Relaxed surfaces of ON2Sc3 (Immm)

Miller indices refer to the conventional cell with roughly a = 3.2 Å, b = 9.5 Å, c = 4.5 Å. A slab's termination, or an adsorbate's site, needn't be the most stable one. Unless it was free, the lattice is the bulk crystal's, which may come from another functional.

A (001) slab with Sc9O5 beyond the crystal's formula (14 N, 12 O and 30 Sc atoms), relaxed in r2SCAN:
56
Lattice="6.3282 0 0 0 9.5042 0 0 0 26.0816" pbc="T T F"
Sc 6.325 3.045 7.537
Sc 3.165 3.485 7.527
O 1.409 4.627 7.498
O 4.916 4.634 7.503
Sc 0.004 6.093 7.511
N 3.163 3.208 9.646
N 6.326 6.36 9.578
Sc 1.607 1.579 9.704
Sc 4.72 1.578 9.705
N 6.326 3.126 9.671
Sc 1.529 4.703 9.704
Sc 4.794 4.709 9.706
Sc 1.535 7.991 9.736
Sc 4.785 7.992 9.734
O 3.163 9.463 9.761
O 6.325 9.493 9.792
N 1.589 1.588 11.905
N 4.738 1.585 11.907
Sc 3.165 3.116 11.903
Sc 6.326 3.103 11.911
O 1.583 4.742 11.921
O 4.743 4.748 11.928
Sc 0.005 6.38 11.892
N 1.581 7.923 11.901
N 4.747 7.921 11.909
Sc 0.006 0.002 11.967
Sc 3.152 6.383 11.985
Sc 3.158 9.502 11.958
Sc 1.576 4.75 14.115
Sc 4.753 4.755 14.124
Sc 4.758 7.873 14.097
O 3.167 0.004 14.154
O 6.327 0.01 14.161
Sc 1.584 1.649 14.17
Sc 4.746 1.636 14.178
N 3.172 3.167 14.174
N 6.321 3.164 14.177
N 0.001 6.333 14.181
N 3.163 6.335 14.173
Sc 1.577 7.876 14.189
O 1.585 4.763 16.29
O 4.747 4.793 16.32
Sc 0.047 6.265 16.346
Sc 3.125 6.265 16.348
Sc 0.053 0.049 16.378
Sc 3.116 0.043 16.376
N 4.747 1.544 16.436
N 1.584 1.626 16.41
Sc 3.191 3.174 16.377
Sc 6.303 3.173 16.378
N 1.584 7.897 16.504
Sc 1.585 1.707 18.545
O 0.173 0.125 18.583
O 2.994 0.118 18.578
Sc 4.746 1.267 18.554
Sc 1.579 8.164 18.571

A (001) slab with Sc4O2 beyond the crystal's formula (8 N, 6 O and 16 Sc atoms), relaxed in r2SCAN:
30
Lattice="3.1641 0 0 0 9.5042 0 0 0 26.0816" pbc="T T F"
Sc 0 3.214 7.547
O 1.582 4.752 7.494
Sc 0 6.29 7.547
Sc 1.582 1.572 9.697
N 0 3.144 9.665
Sc 1.582 4.752 9.71
N 0 6.361 9.665
Sc 1.582 7.933 9.697
O 0 0 9.799
N 1.582 1.584 11.911
Sc 0 3.104 11.902
O 1.582 4.752 11.928
Sc 0 6.4 11.902
N 1.582 7.92 11.911
Sc 0 0 11.961
Sc 1.582 4.752 14.121
O 0 0 14.154
Sc 1.582 1.648 14.18
N 0 3.168 14.171
N 0 6.336 14.171
Sc 1.582 7.857 14.18
O 1.582 4.752 16.282
Sc 0 0 16.371
N 1.582 1.608 16.417
Sc 0 3.18 16.384
Sc 0 6.324 16.384
N 1.582 7.896 16.417
Sc 1.582 1.538 18.534
Sc 1.582 7.966 18.534
O 0 0 18.588

A (001) slab with Sc10O4 beyond the crystal's formula (16 N, 12 O and 34 Sc atoms), relaxed in r2SCAN:
62
Lattice="3.1641 0 0 0 19.0084 0 0 0 26.0816" pbc="T T F"
O 0 0.036 7.481
Sc 1.582 1.536 7.541
Sc 1.582 4.751 7.499
Sc 1.582 7.965 7.535
O 0 9.468 7.483
Sc 1.582 11.019 7.525
Sc 1.582 17.496 7.533
N 1.582 1.574 9.687
Sc 0 3.132 9.728
O 1.582 4.75 9.709
Sc 0 6.37 9.721
N 1.582 7.934 9.682
Sc 0 9.519 9.711
N 1.582 11.115 9.653
Sc 0 12.681 9.679
Sc 0 15.831 9.683
N 1.582 17.395 9.657
Sc 0 18.995 9.717
O 1.582 14.256 9.788
Sc 1.582 1.638 11.914
N 0 3.168 11.931
Sc 1.582 4.751 11.934
N 0 6.333 11.924
Sc 1.582 7.869 11.918
O 0 9.509 11.93
Sc 1.582 11.15 11.907
N 0 12.676 11.898
Sc 1.582 14.258 11.948
N 0 15.84 11.905
Sc 1.582 17.358 11.902
O 0 19.003 11.938
Sc 0 -0.001 14.134
Sc 0 9.505 14.148
O 1.582 14.262 14.143
N 1.582 1.58 14.183
Sc 0 3.106 14.175
O 1.582 4.747 14.151
Sc 0 6.387 14.164
N 1.582 7.923 14.158
N 1.582 11.089 14.15
Sc 0 12.618 14.167
Sc 0 15.906 14.18
N 1.582 17.425 14.177
O 0 0 16.294
Sc 1.582 1.575 16.402
N 0 3.141 16.429
Sc 1.582 4.737 16.37
N 0 6.323 16.4
Sc 1.582 7.886 16.361
O 0 9.507 16.373
Sc 1.582 11.124 16.353
N 0 12.683 16.395
Sc 1.582 14.27 16.364
N 0 15.87 16.425
Sc 1.582 17.434 16.399
Sc 0 6.291 18.546
Sc 0 12.721 18.54
Sc 0 15.769 18.548
Sc 0 3.237 18.556
O 1.582 4.788 18.598
Sc 0 9.506 18.583
O 1.582 14.221 18.6

A (001) slab (10 N, 5 O and 15 Sc atoms), relaxed in r2SCAN:
30
Lattice="3.1641 0 0 0 9.5042 0 0 0 23.8452" pbc="T T F"
O 0 0 7.461
Sc 1.582 1.654 7.544
N 0 3.155 7.468
Sc 1.582 4.752 7.506
N 0 6.349 7.468
Sc 1.582 7.85 7.544
Sc 0 0 9.709
N 1.582 1.583 9.659
Sc 0 3.122 9.718
O 1.582 4.752 9.654
Sc 0 6.382 9.718
N 1.582 7.921 9.659
O 0 0 11.923
Sc 1.582 1.64 11.923
N 0 3.168 11.923
Sc 1.582 4.752 11.923
N 0 6.336 11.923
Sc 1.582 7.865 11.923
Sc 0 0 14.137
Sc 0 3.122 14.127
Sc 0 6.382 14.127
N 1.582 1.583 14.186
O 1.582 4.752 14.191
N 1.582 7.921 14.186
Sc 1.582 1.654 16.301
Sc 1.582 4.752 16.339
Sc 1.582 7.85 16.301
O 0 0 16.384
N 0 3.155 16.377
N 0 6.349 16.377

A (001) slab with Sc4O2 beyond the crystal's formula (20 N, 12 O and 34 Sc atoms), relaxed in r2SCAN:
66
Lattice="3.1641 0 0 0 19.0084 0 0 0 26.0816" pbc="T T F"
O 0 0.088 7.489
N 0 3.18 7.517
Sc 1.582 4.742 7.537
N 0 6.306 7.497
O 0 9.408 7.455
Sc 1.582 10.953 7.497
Sc 1.582 17.559 7.534
Sc 1.582 1.694 7.585
Sc 1.582 7.794 7.555
N 1.582 11.094 9.613
Sc 0 12.678 9.64
N 1.582 1.602 9.715
O 1.582 4.747 9.706
Sc 0 6.374 9.735
N 1.582 7.899 9.681
Sc 0 9.507 9.69
Sc 0 15.846 9.668
N 1.582 17.423 9.652
Sc 0 19.005 9.733
Sc 0 3.122 9.758
O 1.582 14.262 9.75
N 0 6.329 11.94
Sc 1.582 7.861 11.921
O 0 9.504 11.908
Sc 1.582 11.151 11.867
N 0 12.675 11.864
Sc 1.582 14.262 11.917
N 0 15.843 11.893
Sc 1.582 17.362 11.909
O 0 0.001 11.953
Sc 1.582 1.642 11.962
N 0 3.168 11.968
Sc 1.582 4.746 11.973
N 1.582 7.928 14.141
Sc 0 9.511 14.109
N 1.582 11.088 14.113
Sc 0 12.614 14.12
O 1.582 14.255 14.129
N 1.582 1.581 14.218
Sc 0 3.105 14.215
O 1.582 4.753 14.174
Sc 0 6.395 14.161
Sc 0 15.902 14.173
N 1.582 17.422 14.189
Sc 0 19.002 14.165
Sc 1.582 7.882 16.347
Sc 1.582 11.135 16.323
Sc 1.582 14.259 16.349
O 0 19.002 16.332
Sc 1.582 1.578 16.442
Sc 1.582 4.75 16.391
N 0 6.358 16.401
O 0 9.51 16.375
N 0 12.655 16.367
N 0 15.842 16.429
Sc 1.582 17.418 16.413
N 0 3.163 16.468
Sc 0 6.462 18.527
Sc 0 9.515 18.544
Sc 0 12.562 18.496
Sc 0 15.705 18.547
Sc 0 3.304 18.585
O 1.582 4.848 18.626
N 1.582 7.95 18.584
N 1.582 11.076 18.565
O 1.582 14.168 18.593

A (001) slab with Sc4O2 beyond the crystal's formula (20 N, 12 O and 34 Sc atoms), relaxed in r2SCAN:
66
Lattice="3.1641 0 0 0 19.0084 0 0 0 28.3179" pbc="T T F"
Sc 0 3.218 7.546
O 1.582 4.752 7.49
Sc 0 6.286 7.546
Sc 1.582 1.544 9.678
N 0 3.133 9.658
Sc 1.582 4.752 9.706
N 0 6.371 9.658
Sc 1.582 7.96 9.678
N 0 12.676 9.721
Sc 1.582 14.256 9.742
N 0 15.837 9.721
O 0 9.568 9.762
Sc 1.582 11.177 9.777
Sc 1.582 17.336 9.777
O 0 18.944 9.762
Sc 0 0.001 11.944
N 1.582 1.577 11.905
Sc 0 3.107 11.89
O 1.582 4.752 11.935
Sc 0 6.398 11.89
N 1.582 7.927 11.905
Sc 0 9.504 11.944
N 1.582 11.097 11.905
O 1.582 14.256 11.896
N 1.582 17.415 11.905
Sc 0 12.629 11.96
Sc 0 15.884 11.96
O 0 0 14.159
Sc 1.582 1.659 14.159
N 0 3.174 14.159
Sc 1.582 4.752 14.159
N 0 6.33 14.159
Sc 1.582 7.846 14.159
O 0 9.504 14.159
Sc 1.582 11.144 14.159
N 0 12.673 14.159
Sc 1.582 14.256 14.159
N 0 15.839 14.159
Sc 1.582 17.369 14.159
Sc 0 0.001 16.374
N 1.582 1.577 16.413
Sc 0 3.107 16.428
O 1.582 4.752 16.383
Sc 0 6.398 16.428
N 1.582 7.927 16.413
Sc 0 9.504 16.374
N 1.582 11.097 16.413
Sc 0 12.629 16.358
O 1.582 14.256 16.422
Sc 0 15.884 16.358
N 1.582 17.415 16.413
Sc 1.582 11.177 18.541
Sc 1.582 17.336 18.541
Sc 1.582 1.544 18.64
Sc 1.582 4.752 18.612
Sc 1.582 7.96 18.64
O 0 9.568 18.556
N 0 12.676 18.597
Sc 1.582 14.256 18.576
N 0 15.837 18.597
O 0 18.944 18.556
N 0 3.133 18.66
N 0 6.371 18.66
Sc 0 3.218 20.772
O 1.582 4.752 20.828
Sc 0 6.286 20.772
